Relaxed structures: Pmmn CrSBr(001) on C2/c BiVO4(110)

4 cells of CrSBr(001) on 2 of BiVO4(110), with [100] along [1-10]; the film is strained by +1.0% and −4.4% in the plane and +1.9% along its normal. The learned potential PET-MAD placed the film on the substrate, for up to three pairs of terminations. DFT then relaxed up to 6 Å on each side of the interface, with the rest of the substrate held and the rest of the film rigid, and the same atoms of each slab alone.

The interface (16 Bi, 24 Br, 24 Cr, 64 O, 24 S and 16 V atoms), relaxed in r2SCAN+rVV10:
168
Lattice="-2.5544 6.323 0 -7.6664 -6.323 0 0 0 56" pbc="T T F"
O -4.667 -2.325 6.891
O -2.111 3.998 6.891
Bi -6.342 -4.201 7.125
Bi -3.786 2.122 7.125
O -8.31 -0.037 7.304
O -3.2 -0.037 7.304
O -5.653 1.022 7.768
O -0.542 1.022 7.768
V -8.828 -1.511 7.968
V -3.718 -1.511 7.968
O -7.395 -2.547 8.262
O -4.839 3.776 8.262
O -5.26 -4.105 8.976
O -2.704 2.218 8.976
V -6.404 1.169 9.267
V -1.294 1.169 9.267
O -9.644 -1.286 9.506
O -4.534 -1.286 9.506
O -7.072 -0.229 10.034
O -1.962 -0.229 10.034
O -7.771 -4.564 10.302
O -5.215 1.76 10.302
Bi -6.339 -2.432 10.362
Bi -3.783 3.891 10.362
Bi -8.916 0.146 11.612
Bi -3.806 0.146 11.612
O -5.08 -4.097 11.727
O -2.524 2.226 11.727
O -8.228 -2.155 11.955
O -3.117 -2.155 11.955
O -5.672 -1.178 12.387
O -3.116 5.145 12.387
V -6.385 2.811 12.744
V -1.274 2.811 12.744
O -7.664 -4.643 13.035
O -5.108 1.68 13.035
O -7.663 0.281 13.632
O -2.552 0.281 13.632
V -6.386 -0.85 13.923
V -1.275 -0.85 13.923
O -4.543 -3.183 14.279
O -1.988 3.14 14.279
O -7.099 -2.207 14.711
O -4.543 4.116 14.711
O -5.109 -0.305 14.955
O -2.553 6.018 14.955
Bi -6.386 -4.543 15.086
Bi -3.83 1.78 15.086
Bi -8.941 -1.89 16.261
Bi -3.831 -1.89 16.261
O -7.663 0.195 16.392
O -2.553 0.195 16.392
O -8.229 -4.226 16.635
O -5.673 2.097 16.635
O -5.674 -3.249 17.067
O -3.118 3.074 17.067
V -6.386 0.74 17.424
V -1.276 0.74 17.424
O -5.109 -0.391 17.715
O -2.553 5.932 17.715
O -7.664 -1.79 18.312
O -2.554 -1.79 18.312
V -6.387 -2.921 18.602
V -3.831 3.402 18.602
O -7.099 1.069 18.959
O -1.989 1.069 18.959
O -7.072 -4.307 19.342
O -4.516 2.016 19.35
O -5.126 -2.352 19.627
O -2.576 3.969 19.628
Bi -3.841 -0.269 19.727
Bi -8.947 -0.249 19.736
O -7.538 -1.886 21.045
Bi -6.423 2.316 20.972
Bi -1.326 2.329 20.971
O -2.417 -1.878 21.053
O -5.685 0.117 21.315
O -0.577 0.117 21.327
O -8.245 1.147 21.756
O -3.118 1.183 21.836
V -6.345 -1.29 22.075
V -3.787 5.037 22.09
O -4.919 -2.32 22.366
O -2.375 3.985 22.375
O -7.917 -3.911 23.076
O -5.364 2.434 23.084
V -6.502 -4.98 23.308
V -3.934 1.405 23.37
O -7.086 -1.141 23.583
O -1.992 -1.141 23.598
O -9.57 -0.12 24.012
O -4.436 -0.063 24.062
Bi -8.949 -2.261 24.231
Bi -3.839 -2.225 24.219
O -5.481 -4.19 24.325
O -2.975 2.238 24.436
Br -5.722 -3.824 27.206
Br -6.973 -0.659 27.166
Br -2.503 0.902 27.183
Br -3.787 4.073 27.163
Cr -6.343 -2.248 29.005
Cr -1.871 -0.659 28.996
Cr -7.622 0.915 29.004
Cr -3.146 2.483 28.994
S -8.579 -3.037 29.407
S -4.106 -1.458 29.408
S -9.854 0.122 29.408
S -5.384 1.703 29.406
S -5.703 -3.829 30.65
S -6.983 -0.665 30.644
S -2.509 0.914 30.643
S -3.786 4.072 30.636
Cr -9.22 -1.459 31.05
Cr -4.745 0.123 31.05
Cr -6.02 3.285 31.05
Cr -7.938 -4.619 31.05
Br -8.578 -3.038 32.865
Br -4.106 -1.458 32.865
Br -9.855 0.123 32.865
Br -5.383 1.704 32.865
Br -5.704 -3.829 35.312
Br -6.981 -0.667 35.312
Br -2.509 0.913 35.312
Br -3.786 4.075 35.312
Cr -6.342 -2.248 37.123
Cr -1.87 -0.667 37.123
Cr -7.619 0.913 37.123
Cr -3.148 2.494 37.123
S -8.578 -3.038 37.534
S -4.106 -1.458 37.534
S -9.855 0.123 37.534
S -5.383 1.704 37.534
S -5.704 -3.829 38.765
S -6.981 -0.667 38.765
S -2.509 0.913 38.765
S -3.786 4.075 38.765
Cr -7.939 -4.619 39.177
Cr -9.217 -1.458 39.177
Cr -4.745 0.123 39.177
Cr -6.022 3.285 39.177
Br -8.578 -3.038 40.987
Br -4.106 -1.458 40.987
Br -9.855 0.123 40.987
Br -5.383 1.704 40.987
Br -5.704 -3.829 43.434
Br -6.981 -0.667 43.434
Br -2.509 0.913 43.434
Br -3.786 4.075 43.434
Cr -6.342 -2.248 45.245
Cr -1.87 -0.667 45.245
Cr -7.619 0.913 45.245
Cr -3.148 2.494 45.245
S -8.578 -3.038 45.657
S -4.106 -1.458 45.657
S -9.855 0.123 45.657
S -5.383 1.704 45.657
S -5.704 -3.829 46.887
S -6.981 -0.667 46.887
S -2.509 0.913 46.887
S -3.786 4.075 46.887
Cr -7.939 -4.619 47.299
Cr -9.217 -1.458 47.299
Cr -4.745 0.123 47.299
Cr -6.022 3.285 47.299
Br -8.578 -3.038 49.11
Br -4.106 -1.458 49.11
Br -9.855 0.123 49.11
Br -5.383 1.704 49.11

The strained slab of Pmmn CrSBr(001) alone (24 Br, 24 Cr and 24 S atoms), relaxed in r2SCAN+rVV10:
72
Lattice="-2.5544 6.323 0 -7.6664 -6.323 0 0 0 35.84" pbc="T T F"
Br -5.703 -3.829 6.96
Br -6.98 -0.667 6.96
Br -2.509 0.913 6.96
Br -3.786 4.075 6.96
Cr -6.342 -2.248 8.771
Cr -1.87 -0.667 8.771
Cr -7.619 0.913 8.771
Cr -3.147 2.494 8.771
S -8.578 -3.039 9.182
S -4.106 -1.458 9.182
S -9.855 0.123 9.182
S -5.383 1.704 9.182
S -5.703 -3.829 10.413
S -6.98 -0.667 10.413
S -2.509 0.913 10.413
S -3.786 4.075 10.413
Cr -7.939 -4.619 10.825
Cr -9.216 -1.458 10.825
Cr -4.745 0.123 10.825
Cr -6.022 3.285 10.825
Br -8.578 -3.039 12.635
Br -4.106 -1.458 12.635
Br -9.855 0.123 12.635
Br -5.383 1.704 12.635
Br -5.703 -3.829 15.082
Br -6.98 -0.667 15.082
Br -2.509 0.913 15.082
Br -3.786 4.075 15.082
Cr -6.342 -2.248 16.893
Cr -1.87 -0.667 16.893
Cr -7.619 0.913 16.893
Cr -3.147 2.494 16.893
S -8.578 -3.039 17.305
S -4.106 -1.458 17.305
S -9.855 0.123 17.305
S -5.383 1.704 17.305
S -5.703 -3.829 18.535
S -6.98 -0.667 18.535
S -2.509 0.913 18.535
S -3.786 4.075 18.535
Cr -7.939 -4.619 18.947
Cr -9.216 -1.458 18.947
Cr -4.745 0.123 18.947
Cr -6.022 3.285 18.947
Br -8.578 -3.039 20.758
Br -4.106 -1.458 20.758
Br -9.855 0.123 20.758
Br -5.383 1.704 20.758
Br -5.703 -3.829 23.205
Br -6.98 -0.667 23.205
Br -2.509 0.913 23.205
Br -3.786 4.075 23.205
Cr -6.342 -2.248 25.015
Cr -1.87 -0.667 25.015
Cr -7.619 0.913 25.015
Cr -3.147 2.494 25.015
S -8.578 -3.039 25.427
S -4.106 -1.458 25.427
S -9.855 0.123 25.427
S -5.383 1.704 25.427
S -5.703 -3.829 26.658
S -6.98 -0.667 26.658
S -2.509 0.913 26.658
S -3.786 4.075 26.658
Cr -7.939 -4.619 27.069
Cr -9.216 -1.458 27.069
Cr -4.745 0.123 27.069
Cr -6.022 3.285 27.069
Br -8.578 -3.039 28.88
Br -4.106 -1.458 28.88
Br -9.855 0.123 28.88
Br -5.383 1.704 28.88
